Relaxed structures from a DFT study of As on Ga's site at the As core of the 90° Shockley partial in GaAs (F-43m)

They can include metastable forms and reference structures, such as a clean host or a free molecule. Learned potentials proposed many of the starting structures, and made any amorphous part.

The defect in the dipole's cell (As289Ga287, charge -2), relaxed in r2SCAN:
576
Lattice="19.6274 -19.6999 0.0151 21.968 19.6999 -0.0305 0 0 16.0337" pbc="T T T"
Ga 22.735 -15.999 0.046
As 15.68 -13.537 0.047
As 22.628 -13.543 0.027
Ga 18 -12.715 0.04
Ga 24.908 -12.685 0.007
As 10.985 -10.275 0.046
As 17.967 -10.253 0.025
Ga 13.313 -9.427 0.021
Ga 20.286 -9.436 0.013
As 20.316 -6.977 0.004
Ga 8.597 -6.122 0.035
Ga 15.697 -6.142 0.009
As 8.507 -3.664 0.039
As 15.824 -3.684 -0.003
As 36.187 -3.74 0.012
As 35.45 2.803 0.037
As 7.639 2.876 0
Ga 30.612 3.59 0.018
Ga 37.749 3.702 0.042
As 30.61 6.084 0.01
As 16.713 6.199 -0.013
As 23.585 6.163 -0.017
Ga 32.952 6.924 0.03
Ga 19.005 7.01 -0.015
Ga 25.92 6.969 -0.013
As 25.949 9.432 -0.001
As 19.018 9.458 -0.006
Ga 14.43 10.221 -0.006
Ga 21.319 10.272 -0.003
Ga 28.276 10.254 0.01
As 14.395 12.653 0.017
As 21.279 12.725 0.012
As 28.248 12.719 0.008
Ga 16.665 13.518 -0.006
Ga 23.584 13.541 0.011
As 23.481 15.994 0.024
Ga 18.822 16.813 0.028
As 20.45 -16.828 0.064
Ga 31.784 -3.069 0.071
Ga 3.818 -2.873 0.053
As 3.492 -0.419 0.139
As 38.154 -0.431 0.09
Ga 35.79 0.327 0.056
Ga 1.163 0.416 0.113
Ga 7.921 0.395 0.079
Ga 13.89 0.624 0.269
As 32.24 -0.698 0.387
Ga 11.651 0.613 1.312
As 34.293 -0.481 1.837
As 12.241 -3.572 1.864
Ga 28.444 -2.94 1.945
As 28.69 -0.483 1.858
Ga 24.322 0.422 1.899
As 10.978 2.934 1.901
Ga 8.709 7.01 1.942
As 19.174 -13.536 2.042
As 26.051 -13.509 1.996
Ga 21.478 -12.718 2.029
As 14.464 -10.278 2.034
As 21.436 -10.263 2.015
As 28.304 -10.262 1.975
Ga 30.614 -9.508 1.978
Ga 9.821 -9.4 2.045
Ga 16.796 -9.441 2.031
Ga 23.737 -9.437 2.004
As 30.594 -7.088 1.968
As 16.833 -6.97 2.027
As 23.755 -6.986 1.992
As 9.83 -6.906 2.034
Ga 19.169 -6.154 2.009
Ga 26.06 -6.179 1.975
Ga 12.177 -6.055 1.959
As 19.295 -3.692 2.007
As 26.139 -3.726 1.959
Ga 21.632 -2.857 1.979
Ga 35.004 -2.852 1.968
Ga 14.681 -2.808 1.982
As 21.961 -0.408 1.964
Ga 17.498 0.418 2.02
As 4.252 2.868 2.035
As 17.719 2.877 1.992
As 24.639 2.869 1.96
Ga 34.163 3.475 2.036
Ga 20.022 3.71 1.988
Ga 27.02 3.651 1.959
Ga 6.502 3.752 1.98
Ga 13.22 3.827 1.964
As 34.114 6.014 2.039
As 27.094 6.127 1.982
As 13.276 6.244 1.988
As 20.127 6.168 1.991
Ga 29.443 6.935 2.017
Ga 15.579 6.999 1.992
Ga 22.44 6.99 1.991
As 15.581 9.433 1.998
As 22.472 9.448 2.002
As 29.465 9.425 2.012
Ga 17.865 10.271 1.999
Ga 24.79 10.268 2.005
As 17.817 12.721 2.003
As 24.763 12.729 2.016
Ga 20.107 13.541 2.015
Ga 27.082 13.562 2.02
As 19.994 15.995 2.029
Ga 22.281 16.816 2.024
As 16.995 -16.818 2.066
Ga 19.298 -15.989 2.063
Ga 14.469 -12.768 2.052
Ga 32.877 -6.29 2.054
As 32.817 -3.874 2.106
As 5.033 -3.676 2.061
Ga 7.352 -2.797 2.09
As 15.211 -0.398 2.058
Ga 4.681 0.421 2.116
Ga 39.276 0.429 2.065
As 31.702 2.719 2.066
As 21.971 19.274 2.056
As 7.059 -0.341 2.232
Ga 30.979 0.325 2.183
As 11.76 -0.361 3.64
As 29.443 -3.924 3.934
Ga 11.194 -2.751 3.925
As 25.327 -0.427 3.944
Ga 27.638 0.376 3.867
Ga 9.868 3.803 3.932
As 9.855 6.234 3.938
As 22.623 -13.547 4.034
Ga 18.003 -12.726 4.046
Ga 24.914 -12.724 4.015
As 10.984 -10.277 4.043
As 17.968 -10.266 4.031
As 24.863 -10.279 4.005
Ga 27.159 -9.48 3.984
Ga 13.303 -9.397 4.026
Ga 20.285 -9.444 4.019
As 20.316 -6.986 4.008
As 27.148 -7.049 3.979
As 13.321 -6.905 3.998
Ga 29.458 -6.333 3.97
Ga 22.628 -6.156 3.994
Ga 15.675 -6.111 4.029
Ga 8.677 -6.01 4.046
As 22.739 -3.701 3.981
As 36.177 -3.668 3.986
As 15.773 -3.643 4.032
Ga 25.053 -2.879 3.961
Ga 18.154 -2.846 4.009
As 35.878 0.315 3.982
Ga 14.058 0.4 4.045
Ga 20.864 0.425 4.002
As 28.149 2.809 3.985
As 14.291 2.875 3.952
As 21.156 2.877 3.986
As 7.586 2.996 4.008
Ga 16.585 3.695 3.99
Ga 23.494 3.701 3.973
As 30.597 6.089 4.041
As 16.684 6.151 3.996
As 23.6 6.164 3.987
Ga 32.946 6.923 4.024
Ga 12.145 7.026 3.99
Ga 18.981 6.984 3.995
Ga 25.935 6.979 3.987
As 12.135 9.45 3.985
As 19.004 9.44 4.001
As 25.974 9.451 4.001
Ga 14.442 10.22 4.007
Ga 21.306 10.262 4.005
Ga 28.306 10.291 4.012
As 14.417 12.647 4.026
As 21.265 12.717 4.017
As 28.31 12.777 4.016
Ga 23.57 13.534 4.017
Ga 16.666 13.565 3.997
As 23.457 15.988 4.028
Ga 18.834 16.818 4.041
As 20.448 -16.824 4.071
Ga 22.74 -15.999 4.055
As 15.682 -13.559 4.057
As 8.706 -3.501 4.053
Ga 31.67 -3.06 4.109
Ga 3.787 -2.88 4.052
As 3.458 -0.423 4.06
As 18.516 -0.402 4.064
Ga 1.136 0.42 4.066
As 35.481 2.811 4.089
Ga 30.573 3.6 4.054
Ga 37.809 3.681 4.052
As 38.297 -0.39 4.162
Ga 8.09 0.609 4.313
As 31.16 -0.648 4.472
Ga 10.325 0.603 5.343
As 28.899 -0.638 5.683
Ga 28.415 -3.031 5.921
As 10.953 2.927 5.913
As 26.051 -13.506 6.032
Ga 21.477 -12.72 6.04
As 21.431 -10.265 6.026
As 28.311 -10.261 5.987
As 14.484 -10.243 6.028
Ga 30.613 -9.474 6.003
Ga 9.822 -9.407 6.047
Ga 16.813 -9.429 6.032
Ga 23.731 -9.443 6.007
As 30.6 -7.051 5.998
As 16.848 -6.967 6.018
As 23.746 -6.994 5.999
As 9.83 -6.912 6.047
Ga 32.897 -6.26 6.036
Ga 19.179 -6.153 6.012
Ga 26.052 -6.201 5.984
Ga 12.174 -6.057 6.022
As 26.11 -3.755 5.966
As 5.006 -3.705 6.044
As 19.305 -3.697 6.001
As 12.228 -3.568 6.017
Ga 21.64 -2.863 5.991
Ga 35.061 -2.877 6.018
Ga 7.311 -2.816 6.037
As 21.97 -0.416 5.997
Ga 24.29 0.431 5.969
As 4.244 2.874 6.047
As 17.698 2.872 5.999
As 24.624 2.878 5.984
Ga 13.241 3.724 5.967
Ga 20.016 3.697 5.988
Ga 26.99 3.685 5.97
Ga 6.507 3.754 6.036
As 34.163 6.131 6.032
As 13.265 6.172 5.979
As 20.124 6.159 5.995
As 27.083 6.15 5.998
Ga 8.715 7.004 5.958
Ga 15.56 6.98 6
Ga 22.439 6.98 5.992
Ga 29.432 6.956 6.032
As 15.573 9.423 6.013
As 22.469 9.438 6.004
As 29.461 9.438 6.023
Ga 17.856 10.275 5.999
Ga 24.787 10.254 6.006
As 17.811 12.73 6.003
As 24.753 12.713 6.015
Ga 20.106 13.543 6.022
Ga 27.069 13.541 6.014
As 20 15.997 6.042
Ga 22.29 16.823 6.04
As 16.995 -16.81 6.115
Ga 19.299 -15.988 6.082
As 19.172 -13.535 6.057
Ga 14.511 -12.715 6.058
As 32.85 -3.839 6.068
Ga 14.637 -2.779 6.059
As 6.768 -0.405 6.114
As 34.773 -0.394 6.064
Ga 4.49 0.411 6.093
Ga 17.323 0.426 6.062
As 31.887 2.856 6.066
Ga 34.237 3.658 6.106
As 22.055 19.288 6.078
As 14.93 -0.328 6.197
Ga 32.361 0.451 6.243
Ga 39.364 0.453 6.177
As 10.208 -0.389 7.649
Ga 27.903 0.388 7.819
Ga 10.816 -2.778 7.927
As 25.494 -0.425 7.899
As 28.194 2.837 7.945
Ga 9.881 3.775 7.932
As 22.629 -13.543 8.045
Ga 24.908 -12.686 8.025
As 17.969 -10.25 8.043
As 24.868 -10.248 8.013
Ga 27.17 -9.455 7.991
Ga 13.314 -9.423 8.036
Ga 20.287 -9.434 8.031
As 20.317 -6.975 8.022
As 27.169 -7.02 7.99
As 13.352 -6.948 8.005
Ga 22.635 -6.151 8.007
Ga 29.468 -6.244 7.996
Ga 15.698 -6.14 8.025
As 29.483 -3.82 7.958
As 15.825 -3.683 8.014
As 22.754 -3.692 7.996
As 36.185 -3.709 8.039
Ga 18.183 -2.865 8.01
Ga 25.077 -2.865 7.974
As 18.529 -0.42 8.007
Ga 20.849 0.427 7.985
As 7.639 2.878 8.017
As 21.143 2.878 7.996
As 14.367 3.006 8.003
Ga 23.48 3.706 7.988
Ga 16.646 3.763 8.004
As 30.608 6.095 8.032
As 9.848 6.208 7.958
As 16.714 6.199 8.004
As 23.586 6.163 8.001
Ga 32.951 6.934 8.045
Ga 12.145 6.992 7.98
Ga 19.004 7.015 7.998
Ga 25.921 6.969 8.006
As 12.137 9.421 7.981
As 25.95 9.432 8.016
As 19.016 9.464 8.002
Ga 14.429 10.237 8.015
Ga 21.319 10.274 8.009
Ga 28.277 10.253 8.03
As 14.393 12.673 8.041
As 21.279 12.726 8.022
As 28.249 12.719 8.026
Ga 16.661 13.545 8.011
Ga 23.584 13.541 8.024
As 23.482 15.994 8.036
Ga 18.828 16.821 8.047
As 20.453 -16.827 8.087
Ga 22.737 -15.998 8.065
As 15.684 -13.53 8.072
Ga 18.003 -12.711 8.062
As 10.985 -10.268 8.056
Ga 8.597 -6.122 8.051
As 8.507 -3.664 8.056
Ga 31.745 -2.993 8.062
Ga 3.819 -2.873 8.066
As 3.505 -0.419 8.149
As 38.186 -0.422 8.107
Ga 1.183 0.418 8.128
Ga 7.92 0.396 8.096
As 35.451 2.821 8.088
Ga 30.603 3.605 8.059
Ga 37.753 3.71 8.08
Ga 35.825 0.354 8.187
As 32.27 -0.684 8.323
Ga 13.889 0.625 8.285
Ga 11.65 0.613 9.327
As 12.24 -3.571 9.881
As 28.761 -0.486 9.892
Ga 24.332 0.42 9.919
As 10.978 2.935 9.918
As 26.054 -13.506 10.013
Ga 21.479 -12.718 10.046
As 21.437 -10.262 10.033
As 28.311 -10.255 9.991
Ga 30.622 -9.493 9.996
Ga 16.799 -9.433 10.049
Ga 23.738 -9.435 10.021
As 30.61 -7.072 9.986
As 16.836 -6.964 10.044
As 23.758 -6.984 10.01
As 9.83 -6.905 10.05
Ga 26.063 -6.177 9.993
Ga 12.177 -6.054 9.975
Ga 19.171 -6.15 10.027
As 19.297 -3.689 10.024
As 26.149 -3.724 9.98
Ga 21.634 -2.854 9.998
Ga 28.457 -2.937 9.961
Ga 14.681 -2.808 9.998
As 21.967 -0.406 9.982
Ga 17.496 0.418 10.036
As 17.719 2.877 10.008
As 24.642 2.87 9.979
Ga 20.021 3.712 10.003
Ga 27.024 3.652 9.981
Ga 6.503 3.753 9.997
Ga 13.219 3.827 9.981
As 27.096 6.128 10.001
As 34.111 6.054 10.049
As 13.276 6.245 10.005
As 20.127 6.171 10.004
Ga 29.447 6.933 10.045
Ga 8.711 7.015 9.96
Ga 15.578 7.002 10.008
Ga 22.439 6.993 10.007
As 15.58 9.436 10.013
As 29.466 9.424 10.033
As 22.471 9.451 10.016
Ga 17.865 10.273 10.009
Ga 24.789 10.27 10.021
As 17.819 12.719 10.012
As 24.761 12.73 10.032
Ga 20.11 13.538 10.027
Ga 27.081 13.563 10.037
As 20.003 15.985 10.04
Ga 22.284 16.816 10.038
As 16.989 -16.824 10.1
Ga 19.287 -15.991 10.085
As 19.176 -13.535 10.061
Ga 14.47 -12.749 10.075
As 14.467 -10.264 10.05
Ga 9.82 -9.399 10.062
Ga 32.883 -6.22 10.071
As 32.851 -3.796 10.095
As 5.031 -3.676 10.077
Ga 7.351 -2.798 10.106
Ga 35.087 -2.815 10.059
As 15.209 -0.398 10.074
Ga 4.68 0.421 10.137
Ga 39.308 0.416 10.098
As 31.733 2.729 10.081
As 4.253 2.869 10.054
Ga 34.182 3.537 10.09
As 21.998 19.274 10.06
As 34.654 -0.428 10.157
As 7.058 -0.342 10.249
Ga 31.088 0.311 10.172
As 11.758 -0.361 11.656
As 29.463 -3.919 11.949
Ga 11.192 -2.751 11.942
Ga 27.661 0.377 11.872
Ga 9.868 3.802 11.949
Ga 24.913 -12.724 12.032
As 17.974 -10.255 12.048
As 24.865 -10.278 12.022
Ga 27.161 -9.477 12
Ga 13.303 -9.391 12.044
Ga 20.29 -9.438 12.036
As 20.321 -6.981 12.026
As 27.153 -7.046 11.996
As 13.321 -6.901 12.015
Ga 29.463 -6.326 11.984
Ga 22.632 -6.152 12.012
Ga 15.676 -6.108 12.046
As 22.745 -3.698 11.999
As 36.222 -3.733 12.033
As 15.772 -3.641 12.049
Ga 25.06 -2.878 11.978
Ga 18.153 -2.845 12.026
As 25.346 -0.427 11.96
Ga 20.86 0.427 12.015
Ga 35.968 0.375 11.99
As 28.16 2.809 12.002
As 14.291 2.874 11.968
As 21.155 2.88 12.001
As 7.586 2.995 12.025
Ga 16.584 3.694 12.006
Ga 23.493 3.704 11.988
As 16.684 6.15 12.01
As 9.854 6.233 11.955
As 23.599 6.167 12.003
Ga 32.946 6.934 12.045
Ga 12.144 7.025 12.007
Ga 18.98 6.983 12.009
Ga 25.935 6.981 12.003
As 12.133 9.449 12.003
As 19.004 9.438 12.013
As 25.973 9.453 12.018
Ga 14.437 10.226 12.018
Ga 21.306 10.262 12.021
Ga 28.306 10.293 12.031
As 14.415 12.651 12.031
As 21.265 12.715 12.033
As 28.309 12.778 12.033
Ga 16.681 13.529 12.026
Ga 23.568 13.535 12.034
As 23.455 15.988 12.046
As 20.444 -16.828 12.089
Ga 22.735 -16.001 12.073
As 15.693 -13.536 12.072
As 22.623 -13.548 12.051
Ga 18.007 -12.713 12.062
As 10.983 -10.269 12.062
Ga 8.676 -6.012 12.064
As 8.704 -3.502 12.071
Ga 31.694 -3.05 12.115
Ga 3.784 -2.88 12.071
As 3.455 -0.424 12.081
As 18.513 -0.401 12.079
As 38.286 -0.427 12.129
Ga 1.13 0.413 12.09
Ga 14.056 0.399 12.062
As 35.466 2.827 12.084
Ga 30.597 3.57 12.079
Ga 37.759 3.705 12.063
As 30.606 6.072 12.065
Ga 18.857 16.817 12.056
Ga 8.086 0.607 12.333
As 31.223 -0.642 12.523
Ga 10.323 0.601 13.361
As 28.925 -0.622 13.699
Ga 28.429 -3.013 13.924
As 10.953 2.925 13.93
As 26.049 -13.507 14.049
As 21.432 -10.266 14.042
As 28.309 -10.262 14.004
As 14.484 -10.238 14.046
Ga 30.611 -9.476 14.021
Ga 16.813 -9.425 14.049
Ga 23.732 -9.442 14.023
As 30.6 -7.053 14.013
As 16.848 -6.965 14.035
As 23.75 -6.992 14.015
Ga 32.899 -6.274 14.048
Ga 19.18 -6.151 14.029
Ga 26.057 -6.197 13.999
Ga 12.173 -6.057 14.04
As 26.124 -3.751 13.982
As 19.304 -3.695 14.017
As 12.227 -3.568 14.034
Ga 21.639 -2.862 14.005
Ga 35.077 -2.901 14.027
As 21.966 -0.414 14.008
As 34.865 -0.442 13.99
Ga 24.283 0.435 13.971
As 17.697 2.873 14.016
As 24.624 2.88 13.997
Ga 13.241 3.721 13.983
Ga 20.015 3.698 14.004
Ga 26.992 3.686 13.979
As 13.264 6.169 13.995
As 20.122 6.16 14.012
As 27.084 6.151 14.013
Ga 8.714 7.002 13.976
Ga 15.558 6.977 14.014
Ga 22.438 6.981 14.009
Ga 29.436 6.952 14.044
As 15.572 9.418 14.023
As 22.467 9.44 14.022
As 29.461 9.435 14.04
Ga 17.861 10.256 14.021
Ga 24.785 10.255 14.024
As 17.822 12.702 14.029
As 24.751 12.714 14.033
Ga 20.11 13.537 14.044
Ga 27.067 13.542 14.032
As 16.977 -16.824 14.109
Ga 19.279 -15.997 14.094
As 19.169 -13.54 14.071
Ga 14.509 -12.708 14.068
Ga 21.474 -12.723 14.057
Ga 9.822 -9.409 14.068
As 9.83 -6.913 14.066
As 32.863 -3.855 14.079
As 5.003 -3.704 14.063
Ga 7.309 -2.817 14.055
Ga 14.636 -2.779 14.076
As 6.763 -0.405 14.135
Ga 4.483 0.409 14.115
Ga 17.321 0.426 14.078
Ga 39.325 0.423 14.141
As 31.925 2.803 14.091
As 4.243 2.873 14.064
Ga 34.257 3.676 14.071
Ga 6.506 3.753 14.053
As 34.159 6.143 14.054
As 20.006 15.987 14.064
Ga 22.289 16.823 14.062
As 22.036 19.286 14.104
As 14.929 -0.328 14.213
Ga 32.567 0.4 14.244
As 10.209 -0.39 15.667
Ga 27.869 0.397 15.809
Ga 10.816 -2.778 15.944
As 25.471 -0.423 15.905
Ga 9.88 3.773 15.948
As 24.87 -10.245 16.03
Ga 27.173 -9.451 16.008
As 13.351 -6.95 16.024
As 27.175 -7.012 16.006
Ga 22.633 -6.153 16.022
Ga 29.476 -6.233 16.009
As 29.492 -3.798 15.973
As 22.751 -3.693 16.01
Ga 18.181 -2.865 16.026
Ga 25.073 -2.865 15.983
As 18.527 -0.42 16.023
Ga 20.847 0.428 15.998
As 28.192 2.838 15.956
As 21.142 2.878 16.012
As 14.367 3.005 16.02
Ga 23.478 3.706 16.001
Ga 16.646 3.763 16.021
As 9.847 6.205 15.975
Ga 12.144 6.987 15.996
As 12.134 9.414 15.997
